Relaxed surfaces of Cs2SnTe3 (Cmce)

Miller indices refer to the conventional cell with roughly a = 24.7 Å, b = 9.1 Å, c = 9.1 Å. A slab's termination, or an adsorbate's site, needn't be the most stable one. Unless it was free, the lattice is the bulk crystal's, which may come from another functional.

A (110) slab (16 Cs, 8 Sn and 24 Te atoms), relaxed in r2SCAN+rVV10:
48
Lattice="9.1831 0 0 0 12.9945 0 0 0 34.7119" pbc="T T F"
Te 3.018 4.089 8.051
Cs 3.849 0.56 8.802
Te 6.003 6.976 9.608
Cs 9.054 4.376 10.037
Sn 4.487 4.642 10.225
Te 3.039 10.32 10.692
Te 6.028 2.557 11.149
Cs 0.082 8.072 11.389
Sn 4.584 8.281 11.663
Te 3.089 5.954 12.339
Te 1.724 2.223 12.499
Cs 0.042 11.858 12.868
Cs 4.582 12.564 13.348
Te 6.342 9.188 13.579
Te 7.804 5.391 13.798
Sn 0.08 3.053 14.522
Cs 4.689 3.2 14.596
Te 1.644 8.772 14.833
Te 7.662 1.05 15.52
Cs 4.646 6.639 15.811
Sn 0.064 6.761 15.842
Te 1.522 4.421 16.561
Te 3.034 0.639 16.828
Cs 4.726 10.242 17.167
Cs 0.134 11.01 17.545
Te 7.626 7.619 17.884
Te 6.114 3.836 18.15
Sn 4.655 1.496 18.87
Cs 0.055 1.618 18.901
Te 3.071 7.207 19.192
Te 6.235 12.48 19.879
Cs 0.098 5.057 20.116
Sn 4.671 5.204 20.19
Te 3.213 2.867 20.914
Te 1.751 12.064 21.132
Cs 9.174 8.688 21.364
Cs 4.634 9.394 21.844
Te 6.316 6.034 22.212
Te 7.68 2.303 22.373
Sn 9.176 12.971 23.049
Cs 4.674 0.185 23.323
Te 1.436 5.701 23.562
Te 7.63 10.932 24.02
Sn 9.078 3.615 24.487
Cs 4.463 3.882 24.675
Te 1.412 1.282 25.104
Cs 8.441 7.697 25.91
Te 7.61 4.169 26.66

A (511) slab (24 Cs, 12 Sn and 36 Te atoms), relaxed in r2SCAN+rVV10 with the first 24 atoms held:
72
Lattice="12.9659 0 0 3.1892 20.2629 0 0 0 27.3179" pbc="T T F"
Sn 3.273 5.637 12.081
Sn 9.756 5.637 12.081
Te 9.763 2.896 12.241
Cs 6.483 17.99 12.341
Cs 12.966 17.99 12.341
Te 3.265 8.466 12.425
Te 7.447 14.101 12.559
Te 12.023 14.101 12.56
Cs 6.504 10.505 13.168
Cs 12.987 10.505 13.168
Te 3.286 1.371 13.385
Te 7.7 6.822 13.658
Te 11.812 6.82 13.66
Te 3.26 12.271 13.933
Cs 6.525 3.137 14.15
Cs 13.008 3.137 14.15
Te 10.678 19.804 14.758
Te 15.254 19.804 14.759
Te 3.281 5.176 14.893
Cs 3.252 15.915 14.977
Cs 9.735 15.915 14.977
Te 9.748 10.746 15.077
Sn 3.273 8.005 15.237
Sn 9.756 8.005 15.237
Sn 3.429 10.959 7.7
Cs 3.147 4.66 7.874
Te 3.314 8.218 8.093
Sn 8.26 11.241 8.614
Cs 8.477 3.142 8.711
Te 9.589 13.744 8.687
Cs 6.253 15.431 8.728
Te 7.723 19.021 8.776
Cs 13.065 15.338 8.915
Te 12.181 19.375 8.911
Te 9.783 6.493 9.499
Te 10.022 17.779 9.627
Te 5.48 11.863 9.737
Te 14.452 11.928 9.74
Cs 13.034 8.295 9.912
Cs 6.432 8.081 10.066
Te 5.486 4.577 10.828
Te 0.977 4.73 10.886
Te 9.646 10.368 10.975
Cs 12.904 0.917 11.07
Te 3.307 15.899 11.101
Cs 6.44 0.812 11.275
Sn 3.406 13.146 11.339
Sn 9.738 13.142 11.451
Sn 9.773 0.5 15.867
Sn 3.139 0.496 15.979
Cs 13.071 12.83 16.043
Cs 6.608 12.725 16.248
Te 6.428 18.006 16.216
Te 9.866 3.274 16.343
Te 5.568 8.912 16.432
Te 14.025 9.065 16.49
Cs 13.08 5.561 17.252
Cs 6.478 5.347 17.406
Te 5.06 1.714 17.578
Te 1.066 1.779 17.581
Te 12.678 16.126 17.691
Te 9.728 7.149 17.818
Te 10.519 14.53 18.406
Cs 9.636 18.567 18.402
Te 14.978 14.884 18.542
Cs 11.035 10.5 18.607
Cs 3.482 18.474 18.59
Te 13.112 20.161 18.631
Sn 11.251 2.401 18.704
Te 3.231 5.424 19.225
Cs 3.399 8.982 19.444
Sn 3.117 2.683 19.618

A (311) slab (24 Cs, 12 Sn and 36 Te atoms), relaxed in r2SCAN+rVV10 with the first 28 atoms held:
72
Lattice="12.9659 0 0 -3.2729 15.5715 0 0 0 31.5681" pbc="T T F"
Te 0.029 1.296 12.86
Te 2.077 5.449 13.253
Te 10.931 5.451 13.251
Te 0.013 9.605 13.645
Cs 3.252 11.887 14.249
Cs 9.735 11.887 14.249
Te 6.517 0.105 14.349
Sn 0.021 6.991 14.484
Sn 6.504 6.991 14.484
Cs 3.273 2.005 14.648
Cs 9.756 2.005 14.648
Te 6.512 4.166 14.858
Te 4.216 8.176 15.432
Te 8.792 8.176 15.432
Te -0.943 14.247 16.136
Te 7.447 14.247 16.136
Te 0.034 2.686 16.71
Cs 3.273 4.846 16.92
Cs 9.756 4.846 16.92
Sn -3.231 15.432 17.084
Sn 3.252 15.432 17.084
Te 0.029 6.747 17.219
Cs 0.021 10.537 17.319
Cs 6.504 10.537 17.319
Te 3.26 12.819 17.923
Te 4.469 1.402 18.315
Te 8.581 1.401 18.317
Te 6.517 5.556 18.708
Te 7.47 9.08 8.438
Te 6.915 13.693 8.791
Cs 9.651 5.894 9.036
Cs 0.259 0.328 9.118
Te -0.003 4.11 9.309
Cs 3.304 5.759 9.286
Cs 3.506 15.485 9.404
Te -0.053 7.906 9.701
Sn 7.524 11.301 9.901
Te -2.48 12.086 10.452
Sn -0.181 10.436 10.642
Te 1.948 12.123 10.564
Te 4.307 2.561 11.024
Te 8.828 2.741 11.055
Te 6.473 6.609 11.637
Cs 3.418 8.833 11.644
Cs 9.605 8.615 11.793
Sn 0.013 3.916 12.021
Sn 6.525 3.799 12.053
Cs -0.159 14.585 12.381
Cs 6.586 14.617 12.375
Te 6.556 10.868 12.455
Te 9.683 11.555 19.113
Cs 3.432 7.839 19.188
Cs 9.653 7.806 19.193
Sn 6.533 2.935 19.547
Sn 0.021 3.053 19.515
Cs 6.634 13.808 19.775
Te 0.073 0.243 19.931
Cs -0.145 13.59 19.924
Te 10.684 4.111 20.513
Te 2.239 4.291 20.545
Sn 3.454 11.987 20.926
Te 1.325 10.301 21.004
Te 5.752 10.337 21.116
Sn 8.715 11.122 21.667
Te 3.326 14.517 21.868
Cs -0.233 6.939 22.164
Cs 3.242 1.093 22.282
Te 6.549 2.742 22.259
Cs 9.861 0.958 22.532
Cs 6.287 6.524 22.45
Te 9.324 8.731 22.777
Te 8.769 13.344 23.13

A (311) slab (32 Cs, 16 Sn and 48 Te atoms), relaxed in r2SCAN+rVV10 with the first 28 atoms held:
96
Lattice="12.9659 0 0 -3.2729 15.5715 0 0 0 36.6314" pbc="T T F"
Te 4.216 8.176 15.432
Te 8.792 8.176 15.432
Te -0.943 14.247 16.136
Te 7.447 14.247 16.136
Te 0.034 2.686 16.71
Cs 3.273 4.846 16.92
Cs 9.756 4.846 16.92
Sn -3.231 15.432 17.084
Sn 3.252 15.432 17.084
Te 0.029 6.747 17.219
Cs 0.021 10.537 17.319
Cs 6.504 10.537 17.319
Te 3.26 12.819 17.923
Te 4.469 1.402 18.315
Te 8.581 1.401 18.317
Te 6.517 5.556 18.708
Cs 3.273 7.838 19.312
Cs 9.756 7.838 19.312
Te 9.748 11.628 19.413
Sn 0.042 2.942 19.548
Sn 6.525 2.942 19.548
Cs 0.021 13.528 19.712
Cs 6.504 13.528 19.712
Te 0.05 0.118 19.922
Te 2.33 4.127 20.495
Te 10.72 4.128 20.495
Te 0.985 10.199 21.199
Te 5.561 10.199 21.2
Te 7.405 9.033 8.532
Te 6.907 13.658 8.814
Cs 9.677 5.886 9.042
Cs 0.279 0.255 9.12
Te 0.016 4.054 9.263
Cs 3.314 5.756 9.294
Cs 3.528 15.475 9.487
Te -0.043 7.923 9.733
Sn 7.536 11.285 9.953
Te -2.487 12.065 10.535
Te 1.945 12.123 10.563
Sn -0.172 10.427 10.74
Te 4.332 2.561 11.064
Te 8.854 2.75 11.126
Cs 3.48 8.855 11.617
Te 6.485 6.537 11.736
Cs 9.606 8.584 11.813
Sn 0.045 3.89 11.97
Sn 6.539 3.74 12.182
Cs -0.147 14.571 12.411
Cs 6.608 14.614 12.394
Te 6.582 10.868 12.512
Te 0.046 1.296 12.849
Te 10.911 5.366 13.205
Te 2.094 5.466 13.194
Te 0.033 9.656 13.674
Cs 3.319 11.887 14.238
Te 6.502 0.125 14.351
Sn -0.014 6.903 14.438
Cs 9.723 11.775 14.378
Cs 3.26 2.029 14.649
Sn 6.499 6.915 14.566
Cs 9.775 1.993 14.687
Te 6.516 4.083 15.016
Te 3.261 14.292 21.616
Cs 3.275 0.81 21.945
Cs 9.79 0.774 21.983
Sn 3.278 11.46 22.066
Sn 9.79 11.472 22.193
Te 6.548 2.678 22.281
Cs 0.054 6.599 22.253
Cs 6.457 6.488 22.393
Te 9.744 8.719 22.957
Te 7.683 12.909 23.437
Te -1.135 13.009 23.427
Te 0.038 1.508 23.782
Te 3.195 7.506 24.119
Cs 3.169 3.76 24.237
Cs 9.924 3.804 24.22
Sn 3.237 14.635 24.449
Sn 9.732 14.485 24.661
Cs 0.171 9.79 24.818
Te 3.291 11.838 24.896
Cs 6.297 9.52 25.014
Te 4.196 0.053 25.505
Te 8.718 0.242 25.568
Sn 9.949 7.948 25.892
Te -0.702 6.31 26.097
Te 7.832 6.251 26.068
Sn 2.241 7.09 26.678
Te 9.819 10.451 26.899
Cs 6.249 2.9 27.144
Cs 6.463 12.619 27.337
Te 9.76 14.32 27.368
Cs -0.195 2.548 27.511
Cs 0.1 12.489 27.589
Te 2.87 4.717 27.818
Te 2.372 9.341 28.099

A (111) slab (16 Cs, 8 Sn and 24 Te atoms), relaxed in r2SCAN+rVV10 with the first 16 atoms held:
48
Lattice="12.9945 0 0 -3.2239 12.5587 0 0 0 28.4626" pbc="T T F"
Te -1.001 7.388 12.244
Te -2.138 11.821 12.243
Te 5.935 1.494 12.657
Cs 2.871 4.051 13.022
Cs 1.259 10.331 13.022
Te 7.648 8.627 13.331
Cs 6.456 4.972 14.008
Cs 4.844 11.251 14.008
Te -0.526 3.171 14.454
Te 3.849 7.646 14.499
Cs 9.861 5.846 14.945
Cs 8.249 12.125 14.945
Te 8.67 2.19 15.622
Cs 2.063 0.487 15.932
Cs 0.451 6.766 15.932
Te 10.382 9.323 16.297
Te -1.46 9.382 7.982
Cs 10.178 5.358 8.089
Te 7.256 2.203 8.271
Cs 9.243 12.528 8.554
Te 9.143 8.868 9.221
Cs 1.641 7.216 9.413
Cs 3.968 0.53 9.507
Te 0.436 3.469 9.947
Te 5.324 5.68 10.476
Te 4.158 10.109 10.506
Sn 7.918 2.142 10.858
Te 10.198 0.538 11.44
Te 9.24 4.563 11.523
Sn 5.383 8.048 11.711
Sn 10.047 9.239 11.841
Sn 11.547 2.98 11.872
Te 4.335 3.423 16.905
Te 2.2 11.55 16.983
Sn 6.342 1.572 17.135
Sn 4.989 7.929 17.066
Te 7.253 6.391 17.539
Te 6.241 10.364 17.534
Sn 10.035 2.577 18.1
Sn 8.611 8.851 18.434
Te 11.939 0.698 18.601
Te 10.7 5.183 18.612
Cs 1.105 3.744 18.941
Te 2.911 7.393 18.881
Cs -0.424 9.45 19.172
Te 7.689 1.938 19.617
Cs 5.468 4.9 20.246
Cs 3.996 10.816 20.263

A (311) slab (24 Cs, 12 Sn and 36 Te atoms), relaxed in r2SCAN+rVV10 with the first 28 atoms held:
72
Lattice="12.9659 0 0 -3.2729 15.5715 0 0 0 31.1784" pbc="T T F"
Te 6.491 5.344 12.862
Te 4.427 9.499 13.253
Te 8.539 9.498 13.255
Te 6.475 13.653 13.647
Cs 0.021 0.364 14.251
Cs 6.504 0.364 14.251
Te 0.013 4.153 14.351
Sn 0 11.039 14.486
Sn 6.483 11.039 14.486
Cs 3.252 6.054 14.65
Cs 9.735 6.054 14.65
Te 0.008 8.215 14.86
Te -2.288 12.225 15.434
Te 2.288 12.224 15.434
Te 4.216 2.725 16.138
Te 8.792 2.724 16.138
Te 6.496 6.734 16.712
Cs 3.252 8.895 16.922
Cs 9.735 8.895 16.922
Sn 0.021 3.909 17.086
Sn 6.504 3.909 17.086
Te 6.491 10.796 17.221
Cs 0 14.585 17.321
Cs 6.483 14.585 17.321
Te 0.029 1.296 17.925
Te 2.077 5.449 18.319
Te 10.931 5.451 18.317
Te 0.013 9.605 18.71
Te -1.417 13.451 8.252
Te 1.42 13.46 8.269
Te 3.271 2.233 8.746
Cs 6.524 4.206 9.17
Cs 3.264 9.884 9.236
Cs 9.686 9.902 9.228
Cs 0.011 4.143 9.252
Te 6.482 8.023 9.299
Te 6.469 12.173 9.573
Sn -0.01 15.333 9.773
Te 7.461 0.601 10.512
Te 11.986 0.612 10.55
Sn 6.453 14.665 10.593
Te 10.679 6.733 11.049
Te 2.252 6.721 11.052
Te -0.021 10.677 11.632
Cs 3.148 12.784 11.769
Cs 9.782 12.79 11.757
Sn 6.483 7.956 12.012
Sn -0.009 7.867 12.051
Cs 9.692 3.066 12.339
Cs 3.309 3.076 12.379
Te -0.023 14.826 12.436
Te 6.477 0.049 19.114
Cs 3.183 11.933 19.196
Cs 9.827 11.881 19.219
Sn 6.472 7.105 19.521
Sn 0.031 7.001 19.551
Cs 3.382 2.199 19.714
Cs 9.625 2.073 19.82
Te 6.529 4.277 19.954
Te 4.179 8.193 20.501
Te 8.691 8.322 20.552
Sn 0.165 0.356 20.935
Te 7.652 14.356 21.028
Te -0.821 14.356 21.07
Sn 2.219 15.333 21.787
Te 0.096 2.853 21.948
Cs 9.849 5.15 22.172
Cs 3.238 5.069 22.302
Te 0.065 6.91 22.27
Cs 6.21 10.965 22.251
Cs -0.093 10.698 22.44
Te 2.928 12.828 22.727

A (100) slab (8 Cs, 4 Sn and 12 Te atoms), relaxed in r2SCAN+rVV10:
24
Lattice="9.1535 0 0 0 9.1831 0 0 0 27.6787" pbc="T T F"
Cs 0 0 8.403
Cs 4.577 4.592 8.403
Te 2.963 1.619 10.305
Te 7.54 2.972 10.305
Te 1.614 6.211 10.305
Te 6.19 7.564 10.305
Sn 4.577 0 11.832
Sn 0 4.592 11.832
Cs 0 0 12.064
Cs 4.577 4.592 12.064
Te 6.017 1.445 13.839
Te 1.44 3.146 13.839
Te 7.714 6.037 13.839
Te 3.137 7.738 13.839
Cs 0 0 15.615
Cs 4.577 4.592 15.615
Sn 4.577 0 15.847
Sn 0 4.592 15.847
Te 2.963 1.619 17.374
Te 7.54 2.972 17.374
Te 1.614 6.211 17.374
Te 6.19 7.564 17.374
Cs 0 0 19.276
Cs 4.577 4.592 19.276

A (001) slab (16 Cs, 8 Sn and 24 Te atoms), relaxed in r2SCAN+rVV10:
48
Lattice="9.1535 0 0 -4.5767 12.1618 0 0 0 33.3958" pbc="T T F"
Te 6.167 3.478 8.254
Te 1.59 8.684 8.254
Te 3.273 0 8.423
Cs 0.026 1.838 9.717
Cs 4.603 10.324 9.717
Cs -0.089 5.735 9.796
Cs 4.488 6.427 9.796
Sn 4.667 1.963 9.915
Sn 0.09 10.199 9.915
Te 6.125 0 11.387
Te 2.91 3.456 11.443
Te -1.667 8.706 11.443
Te 7.54 3.463 12.732
Te 2.964 8.699 12.732
Te 1.442 0 12.917
Cs 4.562 1.825 14.423
Sn -0.003 1.971 14.384
Cs 4.549 5.653 14.382
Cs -0.027 6.509 14.382
Sn 4.573 10.191 14.384
Cs -0.015 10.337 14.423
Te 7.701 0 15.846
Te 1.591 3.502 16.014
Te -2.986 8.659 16.014
Te 6.167 3.502 17.381
Te 1.591 8.659 17.381
Te 3.125 0 17.55
Cs -0.015 1.825 18.973
Sn 4.573 1.971 19.012
Cs -0.027 5.653 19.014
Cs 4.549 6.509 19.014
Sn -0.003 10.191 19.012
Cs 4.562 10.337 18.973
Te 6.019 0 20.479
Te 2.964 3.463 20.664
Te -1.613 8.699 20.664
Te 1.548 0 22.008
Te 7.486 3.456 21.953
Te 2.91 8.706 21.953
Sn 0.09 1.963 23.481
Sn 4.667 10.199 23.481
Cs 4.488 5.735 23.6
Cs -0.089 6.427 23.6
Cs 4.603 1.838 23.679
Cs 0.026 10.324 23.679
Te 7.85 0 24.973
Te 1.59 3.478 25.141
Te -2.987 8.684 25.141
